Relaxed structures: amorphous SiO2/HfO2 with an oxide layer of 75% Ba and 25% Bi

Each slab has the added oxide between SiO2 below and HfO2 above. Learned potentials melted, quenched and relaxed it. DFT then relaxed only its middle, for up to 12 steps.

A slab (Ba6Bi2Hf24O105Si24), relaxed in r2SCAN:
161
Lattice="10.5 0 0 0 10.5 0 0 0 30" pbc="T T F"
O 2.17 0.05 5.412
O 4.675 0.869 5.437
O 9.89 1.242 5.371
O 7.197 1.579 5.614
O 4.207 8.718 5.773
O 5.341 3.475 5.892
Si 3.661 10.243 6.041
Si 0.76 0.581 6.064
Si 5.706 1.906 6.157
O 4.379 6.017 6.151
O 2.787 3.875 6.253
Si 8.631 1.666 6.364
Si 4.265 4.461 6.606
Si 4.683 7.5 6.763
O 0.191 9.733 6.771
O 0.354 4.46 6.922
O 1.183 1.843 6.989
O 8.65 3.185 6.953
O 6.298 7.531 7.025
Si 1.56 3.396 7.201
O 8.454 5.859 7.328
O 8.646 0.603 7.606
Si 9.352 4.511 7.557
O 3.704 10.429 7.667
O 5.608 1.663 7.774
Si 7.62 7.162 7.912
O 8.622 8.437 7.909
Si 9.533 9.768 7.913
O 3.813 7.754 8.119
O 4.452 4.374 8.23
Si 4.726 0.668 8.697
O 2.054 3.38 8.746
O 9.582 4.357 9.153
O 5.191 9.627 9.375
O 10.162 9.959 9.392
O 7.426 6.951 9.482
Si 4.272 8.26 9.574
Si 4.697 5.143 9.721
O 4.329 1.501 9.995
O 4.875 6.767 10.024
Si 2.14 3.675 10.356
O 6.079 4.548 10.37
O 3.359 4.726 10.545
O 2.981 8.542 10.495
Si 9.773 4.719 10.658
O 9.699 6.343 10.778
Si 8.289 7.173 10.823
O 0.773 4.289 11.046
Si 9.874 9.844 10.984
O 8.801 8.622 11.21
O 2.402 2.397 11.307
Si 3.755 1.495 11.536
O 8.514 4.18 11.527
O 9.13 0.619 11.644
Si 7.001 4.827 11.694
O 0.79 9.522 11.709
O 7.316 6.449 11.916
Si 2.403 9.174 11.896
O 3.241 0.06 12.035
O 6.533 10.217 12.017
Si 7.755 0.492 12.623
O 4.735 2.184 12.597
O 6.243 4.311 12.988
O 7.347 2 13.123
O 2.587 8.147 13.098
Ba 0.156 6.424 13.452
Si 5.956 2.758 13.555
Ba 5.859 8.463 13.65
O 8.414 10.203 13.926
Ba 0.425 1.196 14.56
O 0.604 3.953 14.839
O 2.624 10.211 14.81
O 8.659 6.403 14.926
O 5.673 2.938 15.091
O 2.21 6.065 15.123
O 0.419 8.115 15.345
Hf 2.425 8.233 15.308
Si 7.92 10.411 15.529
O 6.304 10.276 15.553
O 4.465 7.8 15.723
Si 1.308 4.927 15.934
O 8.554 1.306 16.005
Ba 8.649 3.979 16.069
Ba 4.509 5.099 16.182
O 8.448 9.142 16.386
Hf 9.371 7.345 16.529
Bi 3.258 0.494 16.702
O 1.411 1.482 16.811
O 0.123 5.622 16.811
O 2.295 4.342 17.071
O 2.367 9.082 17.169
Bi 5.961 8.376 17.348
O 7.704 6.456 17.651
Ba 6.495 1.65 17.925
O 5.027 10.007 18.371
O 7.818 3.748 18.508
O 5.169 3.884 18.461
O 5.079 6.731 18.514
O 10.196 7.559 18.477
O 10.441 3.41 18.585
O 10.425 10.377 18.711
Hf 1.026 1.652 18.809
O 2.227 6.847 18.789
Hf 1.484 4.935 19.01
Hf 6.653 5.311 18.999
Hf 1.368 8.764 18.977
O 2.529 0.305 19.137
O 2.442 3.021 19.354
O 8.118 1.594 19.983
O 8.076 8.765 19.994
Hf 9.107 3.464 20.106
Hf 4.174 3.527 20.197
Hf 3.884 6.953 20.201
Hf 9.209 7.156 20.198
Hf 4.192 10.218 20.223
Hf 9.156 10.427 20.266
O 2.912 5.16 20.447
O 8.091 5.422 20.384
O 2.802 8.677 20.405
O 5.003 1.651 20.528
O 0.108 5.211 20.521
O 0.081 1.718 20.675
O 5.41 5.223 20.695
O 5.279 8.591 20.716
O 0.115 8.678 20.731
O 4.172 3.44 22.323
O 9.423 3.434 22.319
O 4.165 6.949 22.327
O 9.416 6.944 22.32
O 4.163 10.447 22.324
O 9.413 10.444 22.317
O 1.45 3.441 22.511
O 6.699 3.442 22.511
O 1.443 6.943 22.518
O 6.691 6.944 22.521
O 1.441 10.444 22.518
O 6.691 10.443 22.519
Hf 0.328 1.693 22.803
Hf 5.578 1.694 22.806
Hf 0.334 5.189 22.802
Hf 5.583 5.191 22.808
Hf 0.328 8.694 22.804
Hf 5.576 8.695 22.812
Hf 2.915 3.441 23.905
Hf 8.167 3.438 23.902
Hf 2.914 6.944 23.909
Hf 8.166 6.941 23.904
Hf 2.911 10.445 23.908
Hf 8.164 10.442 23.904
O 1.764 1.697 24.333
O 4.207 1.694 24.28
O 7.016 1.695 24.332
O 9.457 1.688 24.277
O 1.77 5.191 24.331
O 4.21 5.192 24.276
O 7.022 5.19 24.332
O 9.461 5.188 24.27
O 1.764 8.694 24.331
O 4.205 8.699 24.284
O 7.017 8.693 24.334
O 9.457 8.693 24.275

A slab (Ba6Bi2Hf24O105Si24), relaxed in r2SCAN:
161
Lattice="10.5 0 0 0 10.5 0 0 0 30" pbc="T T F"
O 2.688 8.373 5.33
O 8.114 7.74 5.427
O 5.634 8.903 5.369
O 8.917 5.226 5.662
O 0.233 7.231 5.651
O 9.83 2.774 5.874
O 2.514 5.866 5.999
Si 4.132 8.754 6.031
O 1.936 1.716 6.15
O 7.098 3.295 6.078
Si 9.237 6.753 6.089
Si 1.753 7.309 6.177
Si 7.04 8.724 6.173
O 4.581 2.198 6.339
O 4.945 4.82 6.32
Si 8.638 3.799 6.375
O 7.721 10.191 6.392
O 3.812 10.216 6.639
O 10.269 0.332 6.746
Si 0.407 1.832 6.701
Si 5.612 3.394 6.743
Si 3.354 1.25 6.851
Si 3.883 5.871 6.894
O 4.424 7.41 6.919
Si 8.854 0.055 7.505
O 9.16 6.843 7.712
O 6.888 8.104 7.695
O 1.863 7.658 7.796
O 8.757 3.938 8.002
O 0.353 2.418 8.239
O 5.71 3.415 8.347
O 3.043 1.366 8.419
O 8.46 1.379 8.355
O 3.432 5.638 8.45
O 9.001 9.326 8.55
Si 8.254 7.881 8.567
Si 9.342 2.672 8.833
Si 2.546 6.866 9.074
O 5.918 0.857 9.355
Si 5.722 2.452 9.662
Si 3.105 1.373 10.049
O 1.268 6.516 9.972
O 8.071 7.276 10.029
O 3.578 7.616 10.116
O 6.143 8.934 10.226
O 4.258 2.548 10.385
O 9.403 2.947 10.415
O 3.749 10.387 10.366
Si 5.367 10.314 10.478
O 6.918 2.745 10.721
O 1.819 1.65 10.918
Si 6.827 7.702 11.012
Ba 10.437 8.994 11.075
O 5.722 6.55 11.23
Ba 1.395 4.42 11.284
O 8.796 0.583 11.395
Si 8.336 2.086 11.407
Si 4.152 7.061 11.56
O 5.643 0.216 12.043
O 3.329 5.924 12.277
O 7.614 8.174 12.348
O 4.473 8.366 12.526
O 7.986 5.631 12.768
O 8.249 2.733 12.907
Bi 6.65 4.111 13.115
Si 4.95 9.775 13.185
O 0.582 9.44 13.428
Ba 1.232 1.428 13.544
Si 8.174 7.08 13.453
O 9.781 7.261 13.595
O 1.32 4.046 13.841
O 3.615 10.469 13.804
O 6.018 9.549 14.381
Si 0.283 8.287 14.503
Bi 2.494 5.342 14.912
O 7.481 7.34 14.869
O 1.427 7.256 15.049
O 7.055 4.329 15.148
Si 3.389 10.458 15.467
Ba 8.205 0.099 15.713
O 1.843 0.141 15.774
O 5.187 6.24 15.768
Hf 5.782 8.122 15.829
O 9.97 8.733 15.837
O 4.209 1.28 15.898
O 3.992 9.061 16.086
Si 5.98 4.896 16.248
Ba 9.457 6.067 16.492
O 4.849 3.829 16.582
O 1.482 4.883 16.807
O 6.924 8.81 17.259
O 6.628 1.495 17.4
O 6.942 5.287 17.501
Hf 4.685 2.088 17.586
Ba 1.73 8.838 17.724
O 3.915 0.476 18.635
O 0.394 6.672 18.578
Hf 1.968 5.184 18.681
O 3.305 3.506 18.81
O 3.219 6.713 18.75
O 8.766 10.472 18.844
O 8.666 3.395 19.008
Hf 7.501 1.638 19.182
O 8.228 6.918 19.153
Hf 7.326 8.857 19.259
Hf 7.292 4.991 19.44
O 6.011 3.039 19.498
O 5.536 8.301 19.811
O 6.39 0.161 20.023
O 0.493 1.602 20.238
O 0.612 4.848 20.216
O 0.445 8.756 20.218
Hf 9.94 6.942 20.314
O 5.613 5.414 20.363
Hf 4.428 10.377 20.419
Hf 4.323 3.575 20.52
Hf 4.207 6.967 20.465
Hf 9.986 3.273 20.592
Hf 9.966 10.422 20.569
O 3.672 1.699 21.046
O 8.523 1.676 21.043
O 8.615 5.148 21.007
O 3.158 5.195 21.009
O 3.293 8.748 20.999
O 8.508 8.742 20.979
O 9.763 3.443 22.653
O 4.512 3.451 22.651
O 4.518 6.943 22.651
O 9.767 6.946 22.651
O 4.517 10.441 22.654
O 9.766 10.443 22.653
O 1.987 3.444 22.848
O 7.237 3.445 22.847
O 1.993 6.946 22.843
O 1.99 10.445 22.849
O 7.24 10.444 22.845
O 7.242 6.946 22.85
Hf 3.103 1.695 23.137
Hf 8.354 1.695 23.137
Hf 3.106 5.196 23.135
Hf 8.354 5.195 23.136
Hf 3.109 8.696 23.137
Hf 8.359 8.695 23.138
Hf 0.517 3.443 24.237
Hf 5.766 3.445 24.235
Hf 0.524 6.944 24.232
Hf 5.771 6.944 24.237
Hf 0.521 10.442 24.237
Hf 5.774 10.443 24.235
O 4.477 1.7 24.606
O 9.726 1.695 24.61
O 4.474 5.198 24.611
O 9.727 5.198 24.608
O 4.482 8.694 24.611
O 9.733 8.696 24.61
O 1.667 1.694 24.664
O 6.917 1.693 24.66
O 1.667 5.195 24.658
O 6.916 5.193 24.661
O 1.674 8.693 24.66
O 6.923 8.696 24.662

A slab (Ba6Bi2Hf24O105Si24), relaxed in r2SCAN:
161
Lattice="10.5 0 0 0 10.5 0 0 0 30" pbc="T T F"
O 8.064 9.692 5.332
O 6.904 7.275 5.573
O 8.141 2.042 5.773
O 1.685 6.778 5.843
O 9.667 7.594 5.847
O 1.143 9.414 5.837
O 4.306 6.373 5.969
Si 8.178 8.204 6.037
O 1.596 1.596 6.15
O 2.412 4.269 6.211
Si 8.206 0.493 6.327
Si 0.683 7.931 6.371
O 10.346 3.455 6.525
Si 2.838 5.842 6.496
Si 5.647 7.048 6.625
Si 0.858 0.258 6.718
O 9.749 0.4 6.841
Si 1.409 3.101 6.784
Si 8.802 3.103 6.85
O 8.108 4.556 7.024
O 6.993 0.261 7.421
O 5.395 8.51 7.354
O 7.948 8.412 7.657
O 6.148 6.028 7.773
O 0.767 7.976 8.001
O 2.857 6.079 8.09
Si 6.639 9.309 8.09
O 8.52 2.298 8.246
O 1.36 10.481 8.241
Si 7.375 5.182 8.342
O 1.627 2.932 8.371
O 4.359 3.138 9.149
O 8.452 6.067 9.143
Si 0.899 9.18 9.092
O 6.852 3.969 9.276
O 0.639 5.776 9.377
Si 2.769 2.996 9.519
Si 2.238 5.82 9.565
O 6.277 9.492 9.608
Si 9.028 2.433 9.829
O 9.929 9.019 9.935
O 10.38 1.588 10.132
Si 9.7 5.565 10.069
Si 5.502 3.716 10.183
O 1.984 9.048 10.197
O 9.38 3.976 10.275
O 2.526 4.383 10.276
O 2.502 1.697 10.465
O 3.136 6.775 10.509
O 7.976 1.688 10.818
O 5.144 5.103 11.057
Si 6.506 8.952 11.104
Si 1.028 1.652 11.261
O 5.625 2.51 11.297
O 9.742 6.624 11.303
Si 9.477 8.238 11.272
O 5.346 7.851 11.434
O 7.857 8.248 11.398
Si 4.37 6.514 11.493
Ba 3.627 10.17 11.809
Si 6.806 1.495 11.925
O 6.318 10.367 11.926
O 1.036 3.035 12.019
O 1.065 0.36 12.221
O 9.905 8.9 12.691
O 1.368 5.641 12.78
O 1.942 8.395 12.928
O 3.803 6.491 13.021
Si 0.794 9.56 13.233
Si 1.017 4.083 13.286
O 7.012 1.885 13.436
Si 2.205 6.848 13.52
O 9.999 3.986 13.784
O 3.6 1.114 13.931
Ba 4.841 3.546 14.058
O 2.161 3.666 14.336
Bi 8.886 5.812 14.641
O 0.806 10.128 14.728
O 7.036 4.849 14.936
O 1.924 6.897 15.07
Ba 8.7 2.397 15.373
Bi 2.427 1.155 15.618
O 7.762 7.36 15.777
Ba 6.398 9.711 15.821
O 9.602 4.7 16.323
O 4.767 4.607 16.538
O 4.024 0.293 16.641
Ba 1.838 4.909 16.598
Hf 6.348 6.06 16.564
O 5.098 7.676 16.558
Ba 10.223 8.345 16.77
O 8.712 0.173 16.898
O 3.052 2.601 18.012
O 7.727 5.656 17.989
O 8.28 2.718 18.216
O 0.304 2.781 18.175
O 0.606 10.191 18.173
O 0.141 6.082 18.32
O 5.778 9.726 18.309
O 5.641 2.454 18.352
Hf 9.56 1.053 18.473
Hf 4.455 4.093 18.489
Hf 9.373 4.48 18.488
O 5.385 6.064 18.543
O 2.731 6.918 18.504
Hf 4.438 7.922 18.451
Hf 4.246 0.848 18.655
O 3.288 9.485 19.039
O 2.741 4.526 19.599
Hf 1.645 2.779 19.731
O 7.951 7.913 19.701
O 8.093 0.709 19.824
Hf 1.408 6.21 19.814
Hf 6.98 2.619 19.881
Hf 6.951 6.159 19.88
Hf 6.909 9.575 19.947
Hf 1.535 9.9 19.899
O 2.78 1.143 20.085
O 8.102 4.45 20.142
O 0.243 1.055 20.322
O 5.56 4.241 20.281
O 0.268 4.396 20.295
O 5.427 7.929 20.318
O 0.654 8.05 20.308
O 5.563 0.905 20.366
O 1.446 2.699 21.986
O 6.702 2.695 21.994
O 1.451 6.194 21.986
O 6.702 6.189 21.991
O 1.446 9.692 21.985
O 6.696 9.698 21.993
O 4.172 2.695 22.18
O 9.422 2.699 22.19
O 4.174 6.195 22.188
O 9.423 6.198 22.183
O 4.17 9.697 22.188
O 9.416 9.695 22.178
Hf 0.032 0.945 22.466
Hf 5.287 0.947 22.477
Hf 0.037 4.449 22.471
Hf 5.289 4.444 22.474
Hf 0.036 7.948 22.468
Hf 5.285 7.946 22.474
Hf 2.699 2.694 23.57
Hf 7.95 2.696 23.581
Hf 2.699 6.194 23.574
Hf 7.952 6.195 23.576
Hf 2.696 9.695 23.573
Hf 7.95 9.694 23.575
O 1.399 0.945 23.939
O 1.401 4.45 23.949
O 1.403 7.947 23.943
O 6.655 7.944 23.944
O 3.841 0.949 23.998
O 6.653 0.949 23.953
O 9.095 0.941 23.994
O 3.843 4.441 23.993
O 6.653 4.445 23.952
O 9.097 4.45 23.999
O 3.844 7.944 23.998
O 9.097 7.947 23.996

A slab (Ba6Bi2Hf24O105Si24), relaxed in r2SCAN:
161
Lattice="10.5 0 0 0 10.5 0 0 0 30" pbc="T T F"
O 3.106 8.949 5.3
O 0.48 10.253 5.329
O 5.95 8.423 5.451
O 4.925 0.256 5.78
O 8.492 9.428 5.887
O 8.967 1.576 6.029
Si 4.584 9.181 5.977
Si 1.683 9.349 6.023
O 7.892 6.78 6.126
Si 9.61 0.079 6.207
Si 7.364 8.308 6.295
O 0.907 7.991 6.416
O 6.48 2.259 6.543
O 8.209 4.13 6.719
O 10.202 5.732 6.838
Si 5.309 1.259 6.984
Si 8.014 2.541 6.951
Si 8.597 5.654 7.07
O 2.145 10.183 7.335
O 3.987 2.076 7.353
Si 0.682 6.831 7.494
O 4.511 8.769 7.572
O 10.131 0.107 7.764
O 2.105 6.207 7.866
O 7.072 8.589 7.878
O 5.833 0.377 8.247
Si 1.116 0.447 8.328
O 1.533 2.036 8.313
O 8.243 2.182 8.523
Si 5.747 9.278 8.517
Si 3.064 2.583 8.551
O 3.358 4.165 8.618
O 8.265 6.064 8.619
O 0.012 7.313 8.899
Si 2.675 5.5 9.186
O 3.877 6.439 9.742
Si 9.178 6.901 9.722
O 3.711 1.903 9.896
O 5.235 8.827 9.949
O 1.125 10.347 9.858
Si 7.661 2.336 10.052
O 6.151 3.038 10.325
O 1.67 5.012 10.302
O 8.226 8.121 10.275
O 7.453 0.827 10.632
Si 4.658 7.482 10.659
O 8.873 3.051 10.905
Si 4.702 2.507 11.025
O 9.668 6.214 11.118
O 6.043 6.875 11.275
Si 7.25 7.953 11.544
Si 1.008 10.041 11.49
O 3.659 3.654 11.726
Si 2.181 4.464 11.753
O 1.212 8.375 11.811
O 3.753 7.909 11.898
Si 6.688 0.446 12.006
O 5.296 1.333 12.047
O 9.933 10.378 11.998
O 6.535 9.315 12.091
Si 9.73 3.418 12.249
O 0.851 3.64 12.169
O 1.989 0.352 12.411
O 2.334 5.838 12.595
Si 2.327 7.502 12.644
Si 9.343 6.291 12.755
O 8.023 7.298 12.804
O 8.976 4.682 12.964
Si 9.329 0.643 13.314
O 7.671 0.695 13.268
O 9.656 2.243 13.349
O 10.247 6.703 13.98
Ba 5.388 7.511 14.243
O 2.638 7.84 14.176
O 9.835 0.031 14.705
Bi 1.759 9.99 14.758
O 7.246 6.542 15.689
Ba 9.132 4.511 15.787
O 2.588 1.059 15.919
Ba 9.109 8.3 16.009
Bi 2.995 3.187 16.423
O 4.64 7.328 16.506
O 0.945 9.028 16.536
Ba 2.213 6.615 16.703
O 0.983 3.949 16.996
Ba 0.318 1.206 17.247
O 4.484 4.67 17.268
Hf 6.089 6.087 17.304
O 7.435 4.444 17.378
Ba 4.262 9.33 18.323
O 2.892 2.658 18.439
O 6.624 7.712 18.554
O 9.477 2.749 18.902
O 2.177 7.812 18.902
O 9.522 7.982 18.944
O 6.396 0.027 19.006
O 2.047 0.09 18.952
O 9.624 5.285 18.975
O 6.015 2.788 19.104
O 2.489 5.176 19.148
O 9.503 10.476 19.056
Hf 7.759 3.915 19.33
Hf 0.728 4.064 19.255
O 5.988 5.315 19.26
Hf 4.327 3.988 19.363
Hf 0.727 9.091 19.478
Hf 7.838 9.185 19.495
Hf 5.991 1.304 20.547
O 0.893 2.448 20.483
O 4.327 7.697 20.46
Hf 2.579 1.19 20.58
Hf 9.52 1.376 20.597
Hf 2.571 6.64 20.584
Hf 9.524 6.558 20.593
O 4.141 2.497 20.728
Hf 6.007 6.712 20.677
O 7.799 2.428 20.811
O 7.77 7.772 20.931
O 4.268 0.01 20.975
O 0.699 5.172 21.018
O 7.868 5.193 21
O 0.74 7.718 20.961
O 4.25 5.222 21.075
O 0.723 10.432 21.097
O 7.841 10.441 21.101
O 2.52 1.1 22.707
O 6.021 1.099 22.711
O 9.521 1.101 22.711
O 6.021 6.347 22.714
O 2.522 6.352 22.717
O 9.525 6.352 22.713
O 2.525 3.824 22.906
O 6.023 3.821 22.908
O 9.524 3.824 22.911
O 2.524 9.072 22.909
O 6.024 9.071 22.905
O 9.523 9.072 22.907
Hf 0.774 4.939 23.198
Hf 4.274 4.938 23.196
Hf 7.774 4.936 23.196
Hf 0.772 10.187 23.192
Hf 4.275 10.185 23.191
Hf 7.775 10.187 23.194
Hf 2.524 2.349 24.293
Hf 6.023 2.349 24.297
Hf 9.524 2.349 24.297
Hf 2.522 7.601 24.301
Hf 6.023 7.6 24.298
Hf 9.523 7.601 24.298
O 0.773 1.054 24.664
O 4.273 1.053 24.662
O 7.774 1.053 24.668
O 0.776 3.494 24.721
O 4.273 3.495 24.721
O 7.772 3.494 24.723
O 0.772 6.306 24.672
O 4.275 6.304 24.67
O 7.774 6.304 24.667
O 0.773 8.748 24.721
O 4.274 8.746 24.722
O 7.772 8.745 24.722

A slab (Ba6Bi2Hf24O105Si24), relaxed in r2SCAN:
161
Lattice="10.5 0 0 0 10.5 0 0 0 30" pbc="T T F"
O 5.563 3.87 5.415
O 8.309 4.967 5.429
O 2.836 3.386 5.65
O 0.028 6.51 5.689
O 0.514 9.245 5.805
O 0.252 3.848 5.913
O 1.137 1.319 6.107
Si 7.028 4.199 6.117
Si 9.777 5.136 6.151
O 6.629 0.207 6.31
O 9.182 0.542 6.329
O 7.637 2.713 6.325
Si 4.324 3.213 6.292
O 4.456 1.588 6.42
Si 1.472 2.885 6.386
Si 0.607 7.782 6.519
O 4.326 9.26 6.469
Si 0.201 0.11 6.64
Si 7.81 1.194 6.825
O 2.194 7.564 6.837
Si 5.103 0.162 6.862
O 6.644 5.121 7.412
Si 3.623 8.075 7.408
O 4.559 6.758 7.621
O 4.365 4.037 7.714
O 9.522 5.233 7.739
O 10.154 7.907 7.842
O 1.792 2.909 7.978
Si 5.218 5.362 8.18
O 0.399 10.289 8.261
O 7.838 1.337 8.427
O 5.194 0.178 8.469
O 3.38 8.829 8.833
Si 10.381 8.952 9.075
O 2.744 0.807 9.21
Si 9.059 5.188 9.315
Si 2.166 2.317 9.447
Si 3.905 10.252 9.37
Si 7.735 2.281 9.728
O 8.669 3.598 9.685
O 5.193 5.121 9.832
O 7.902 6.163 9.754
O 8.963 9.286 9.777
O 3.494 3.081 10.038
O 6.196 2.692 10.062
O 1.048 8.77 10.157
O 10.337 5.566 10.332
O 1.003 2.32 10.489
Si 4.914 3.606 10.485
O 8.263 1.261 10.921
O 4.313 10.032 10.934
Si 8.591 10.161 11.089
Si 0.403 6.143 11.74
Si 0.694 9.115 11.69
O 1.919 5.854 12.008
Ba 7.254 6.822 11.951
O 7.513 9.409 11.966
O 10.045 10.254 11.952
O 4.857 3.557 12.15
O 10.489 7.725 12.111
O 2.04 9.688 12.411
Si 3.64 10.125 12.378
Ba 10.43 2.761 12.553
O 3.834 1.124 12.967
O 9.926 5.488 12.955
Si 4.3 2.646 13.417
O 4.244 8.952 13.355
O 8.118 2.841 14.004
Ba 3.165 6.019 14.084
Ba 7.842 0.22 14.168
O 3.188 3.447 14.247
O 6.429 5.022 14.26
O 5.57 2.423 14.464
Si 10.383 5.857 14.524
O 1.255 1.602 14.584
O 6.282 7.838 14.625
Si 6.864 3.481 14.716
O 0.853 7.135 14.689
Si 4.983 8.777 14.834
O 0.77 4.571 15.022
Ba 1.692 9.797 15.199
O 5.335 10.29 15.22
O 9.025 6.169 15.377
Hf 1.692 2.945 15.808
O 9.789 10.119 15.822
O 3.898 8.175 15.863
Bi 6.958 6.199 15.997
O 6.893 3.686 16.363
O 7.315 1.047 16.66
Hf 5.306 1.001 16.797
O 3.553 2.152 16.807
O 10.374 2.428 16.763
Ba 10.483 7.69 17.166
Hf 9.176 0.7 17.334
O 2.345 6.686 17.665
Hf 3.702 8.071 18.043
O 4.851 10.005 18.016
O 1.802 3.768 18.137
O 5.465 7.065 18.064
O 2.01 9.414 18.152
O 8.781 9.463 18.246
O 8.765 4.636 18.25
Hf 7.082 3.385 18.396
O 5.209 4.444 18.411
O 5.611 1.9 18.742
Hf 3.65 3.099 18.748
Hf 10.383 3.116 18.694
O 8.538 2.109 18.842
O 0.455 1.246 18.995
O 9.806 7.108 19.551
O 3.275 1.458 19.795
Bi 1.921 5.873 19.765
Hf 5.436 5.99 19.785
Hf 1.683 10.453 19.837
O 3.717 7.045 19.925
Hf 5.078 0.221 19.972
Hf 8.599 8.742 20.002
Hf 8.725 5.561 20.057
O 7.253 7.006 20.085
O 6.972 4.361 20.298
O 10.355 4.275 20.423
O 3.461 4.383 20.366
O 3.54 9.541 20.437
O 6.811 9.701 20.429
O 10.484 9.47 20.503
O 1.695 0.338 22.102
O 5.2 0.335 22.101
O 8.698 0.339 22.102
O 1.704 5.588 22.115
O 5.203 5.587 22.115
O 8.706 5.592 22.122
O 1.699 3.061 22.307
O 5.202 3.06 22.304
O 8.702 3.064 22.31
O 1.704 8.308 22.299
O 5.202 8.306 22.3
O 8.703 8.311 22.308
Hf 3.452 4.176 22.596
Hf 6.951 4.178 22.601
Hf 10.452 4.179 22.603
Hf 3.453 9.424 22.582
Hf 6.951 9.424 22.586
Hf 10.454 9.426 22.584
Hf 1.698 1.586 23.69
Hf 5.2 1.586 23.689
Hf 8.699 1.586 23.691
Hf 1.705 6.841 23.697
Hf 5.203 6.84 23.698
Hf 8.705 6.843 23.704
O 3.45 0.293 24.053
O 6.949 0.291 24.058
O 10.447 0.291 24.059
O 3.45 2.734 24.119
O 6.949 2.733 24.123
O 10.45 2.733 24.125
O 3.455 5.544 24.07
O 6.953 5.545 24.076
O 10.46 5.545 24.079
O 3.453 7.989 24.118
O 6.951 7.988 24.119
O 10.457 7.989 24.118

A slab (Ba6Bi2Hf24O105Si24), relaxed in r2SCAN:
161
Lattice="10.5 0 0 0 10.5 0 0 0 30" pbc="T T F"
O 8.124 0.929 5.428
O 9.106 3.44 5.629
O 7.974 6.078 5.572
O 7.489 8.835 5.645
O 5.513 0.102 5.741
O 0.269 1.223 5.7
Si 9.298 1.867 6.066
Si 7.098 10.354 6.09
O 2.879 0.58 6.24
O 4.642 2.486 6.333
Si 7.268 7.373 6.326
Si 8.251 4.642 6.351
O 5.643 7.14 6.365
O 1.047 9.253 6.505
Si 1.318 0.357 6.621
Si 4.408 0.924 6.625
O 6.774 4.021 6.55
O 4.247 4.987 6.587
O 2.831 7.26 6.684
Si 5.257 3.793 7.019
Si 4.265 6.544 7.008
Si 1.547 7.996 7.411
O 7.22 0.104 7.702
O 9.171 1.807 7.686
O 9.016 5.047 7.74
O 0.276 7.023 7.694
O 8.074 7.434 7.759
O 4.71 0.629 8.215
O 1.049 0.831 8.158
Si 9.333 6.546 8.314
O 5.75 8.758 8.518
O 5.366 3.629 8.632
O 4.401 6.579 8.63
Si 10.263 1.562 8.839
O 2.059 8.61 8.819
Si 6.03 10.327 8.755
O 0.189 3.097 9.242
O 2.837 3.448 9.192
Si 5.27 7.583 9.585
Si 4.304 3.462 9.902
O 9.293 6.325 9.871
Ba 8.037 4.031 10.018
O 9.574 0.916 10.133
O 6.506 0.158 10.238
Si 1.485 3.501 10.151
O 6.486 6.879 10.311
Si 2.55 8.571 10.368
O 4.152 8.33 10.524
O 4.431 2.067 10.778
O 1.301 4.919 10.827
O 9.756 8.923 10.8
O 2.28 10.099 10.877
O 4.62 4.611 11.012
O 1.619 2.237 11.157
O 1.786 7.471 11.231
Si 9.623 10.38 11.409
Bi 8.504 7.376 11.522
Si 6.849 0.668 11.722
O 7.194 2.225 11.688
Si 1.792 0.788 11.831
Si 1.211 6.13 11.992
O 8.188 10.408 12.242
O 0.332 0.346 12.41
Si 4.396 1.736 12.39
O 9.247 3.587 12.385
O 10.147 6.389 12.394
O 6.811 4.511 12.521
Si 5.157 4.628 12.591
O 5.528 0.566 12.676
O 2.991 1.062 12.924
Si 7.815 3.22 12.933
O 4.662 3.119 13.174
O 1.974 5.716 13.306
O 4.851 5.738 13.653
O 7.567 2.656 14.39
Ba 0.013 4.558 14.658
Bi 8.356 7.712 14.9
O 10.379 7.336 15.165
Ba 3.371 7.155 15.298
O 8.178 5.805 15.488
Ba 6.182 4.485 15.702
Ba 6.744 0.579 16.085
Ba 2.822 1.093 16.254
O 1.358 3.059 16.365
O 4.901 9.005 16.467
O 8.36 8.99 16.504
Si 0.54 7.257 16.64
O 1.356 5.866 16.711
O 1.494 8.599 16.67
O 4.881 2.56 16.871
O 10.181 7.42 18.04
Hf 1.413 3.926 18.08
O 7.447 1.95 18.151
O 3.354 4.907 18.247
O 6.701 7.411 18.231
O 10.005 4.807 18.333
O 3.224 7.608 18.393
Hf 5.018 8.699 18.431
O 6.719 9.972 18.434
O 3.21 10.175 18.399
O 6.662 4.526 18.465
Hf 8.402 8.702 18.535
O 10.223 9.934 18.509
Hf 4.766 3.487 18.634
Hf 1.577 8.898 18.714
O 2.805 2.449 18.86
O 10.489 2.409 18.85
Hf 8.584 3.409 18.944
Hf 6.676 6.117 19.845
Hf 6.826 0.881 19.885
Hf 10.22 6.147 19.887
Hf 3.237 6.201 19.888
Hf 10.108 0.81 19.954
Hf 3.406 0.882 19.981
O 5.139 2.041 19.966
O 8.501 7.278 20.007
O 5.008 7.278 20.087
O 1.365 7.44 20.099
O 1.458 4.864 20.249
O 4.979 10.047 20.337
O 8.446 10.012 20.327
O 1.506 10.383 20.346
O 8.46 2.07 20.443
O 4.891 4.794 20.382
O 8.47 4.807 20.423
O 3.218 0.73 22.034
O 6.718 0.73 22.036
O 10.218 0.723 22.037
O 3.219 5.981 22.039
O 6.718 5.982 22.041
O 10.222 5.972 22.041
O 10.22 3.447 22.232
O 3.219 3.455 22.235
O 6.722 3.456 22.229
O 3.22 8.703 22.236
O 6.718 8.703 22.234
O 10.219 8.697 22.222
Hf 1.469 4.568 22.524
Hf 4.97 4.572 22.52
Hf 8.472 4.57 22.523
Hf 1.468 9.817 22.515
Hf 4.968 9.82 22.521
Hf 8.47 9.819 22.517
Hf 3.218 1.982 23.62
Hf 6.719 1.986 23.618
Hf 10.218 1.979 23.622
Hf 3.218 7.232 23.625
Hf 6.718 7.235 23.625
Hf 10.219 7.234 23.62
O 1.467 0.687 23.988
O 4.966 0.692 23.991
O 8.468 0.689 23.989
O 4.971 3.132 24.044
O 8.469 3.131 24.049
O 1.471 5.939 23.995
O 4.967 5.941 23.993
O 8.469 5.941 23.994
O 1.464 8.382 24.047
O 8.472 8.384 24.045
O 1.467 3.129 24.052
O 4.969 8.383 24.053
